Relaxed point defects in PbTa2N2Cl6 (C2/m)

Each is one defect in a periodic cell, named by the atoms that it adds and removes. Nearby atoms may have rearranged, and its site needn't be the most stable one. Unless it was free, the lattice is the bulk crystal's, which may come from another functional.

Pb in place of one Ta atom (Cl30N10Pb6Ta9, charge -1), loosely relaxed in r2SCAN+rVV10:
55
Lattice="7.7067 -5.94 -0.1173 -4.2876 -5.94 -7.8195 3.4191 7.92 -7.9368" pbc="T T T"
Ta 2.8 -1.905 -14.761
Cl 0.042 2.009 -14.406
Cl 5.253 -1.813 -14.231
Cl 2.83 -1.828 -12.226
Pb 5.289 -3.998 -12.053
Pb 5.275 0.004 -11.79
Cl 2.669 1.894 -11.744
Cl -0.226 -3.594 -11.639
Cl 7.478 -1.97 -11.61
Cl -0.204 0.047 -11.512
Cl 5.039 -5.911 -9.673
Cl -2.763 -3.872 -9.551
Cl 5.005 -2.061 -9.596
Cl 5.068 2.043 -9.614
N -0.537 -5.926 -9.52
Cl 2.112 -7.782 -9.171
Cl 2.1 -4.029 -9.167
Ta -0.189 -4.066 -9.084
Cl 2.084 -0.065 -9.116
Ta 7.56 2.031 -9.091
Cl 2.047 3.984 -9.095
Ta 7.464 -1.994 -9.031
Ta -0.211 -0.064 -8.978
N 7.195 0.02 -8.853
N 7.262 -3.979 -8.829
N -0.453 -2.021 -8.76
N -0.492 -7.791 -7.184
N -0.489 -4.088 -7.18
N 7.255 -1.969 -7.074
N 7.341 2.039 -7.111
N -0.414 -0.061 -6.989
Ta 7.057 -4.015 -6.865
Ta 7.007 0.036 -6.9
Ta -0.655 -2.046 -6.789
Cl 4.796 4.006 -6.751
Cl 4.757 -7.883 -6.742
Cl 4.761 -4.062 -6.73
Cl 4.718 0.076 -6.707
Cl 9.502 -0.037 -6.388
Cl 1.799 -2.07 -6.277
Cl 1.805 1.981 -6.251
Pb -0.964 -5.937 -6.239
Cl 1.851 -6.005 -6.03
Cl 7.038 0.124 -4.356
Cl 7.041 -3.918 -4.35
Cl -0.686 -2.4 -4.317
Pb 9.233 -2.052 -4.12
Pb 1.824 -3.915 -4.019
Cl 4.14 -2.245 -3.843
Cl 4.183 -6.042 -3.667
Pb 2.273 0.034 -3.643
Cl 1.553 -2.055 -1.765
Cl 6.421 -5.975 -1.32
Ta 4.103 -1.84 -1.27
N 3.904 -3.918 -0.964

Pb in place of one Ta atom (Cl30N10Pb6Ta9, charge -2, atomic moments summing to 0.8 μB), loosely relaxed in r2SCAN+rVV10:
55
Lattice="7.7067 -5.94 -0.1173 -4.2876 -5.94 -7.8195 3.4191 7.92 -7.9368" pbc="T T T"
Ta 2.803 -1.87 -14.771
Cl -0.218 2.026 -14.388
Cl 5.25 -1.676 -14.249
Pb 5.62 -3.942 -12.375
Cl 2.815 -1.795 -12.254
Pb 5.179 0.069 -11.746
Cl -0.256 -3.567 -11.641
Cl 7.523 -1.917 -11.621
Cl -0.1 0.069 -11.534
Cl 2.796 1.94 -11.523
Cl 5.081 -5.903 -9.726
Cl 5.01 -2.066 -9.627
N -0.524 -5.932 -9.546
Cl -2.779 -3.932 -9.514
Cl 5.104 2.047 -9.535
Cl 2.12 -7.786 -9.186
Cl 2.108 -4.025 -9.191
Ta -0.181 -4.066 -9.077
Cl 2.107 -0.108 -9.067
Ta 7.588 2.024 -9.06
Cl 2.013 4.019 -9.071
Ta 7.419 -1.982 -9.027
Ta -0.193 -0.068 -8.977
N 7.264 -3.977 -8.841
N -0.462 -2.016 -8.81
N 7.179 0.02 -8.834
N -0.487 -7.821 -7.203
N -0.455 -4.058 -7.19
N 7.195 -1.977 -7.076
N 7.41 2.03 -7.087
N -0.394 -0.066 -7.01
Ta 7.057 -4.026 -6.884
Ta 6.997 0.038 -6.878
Cl 4.769 -7.897 -6.762
Ta -0.641 -2.082 -6.823
Cl 4.796 3.993 -6.772
Cl 4.757 -4.101 -6.747
Cl 4.703 0.115 -6.703
Cl 9.48 -0.19 -6.372
Cl 1.807 -2.092 -6.279
Cl 1.784 2.011 -6.246
Pb -1.073 -5.936 -6.128
Cl 1.849 -6 -6.007
Cl 7.019 -3.961 -4.352
Cl 6.995 0.05 -4.36
Cl -0.68 -2.332 -4.323
Pb 1.763 -3.953 -4.004
Pb 9.136 -2.04 -4.021
Cl 4.125 -2.281 -3.848
Cl 4.157 -6.059 -3.653
Pb 2.316 0.024 -3.654
Cl 1.55 -2.038 -1.748
Cl 6.441 -6.021 -1.369
Ta 4.099 -1.851 -1.269
N 3.911 -3.938 -0.987
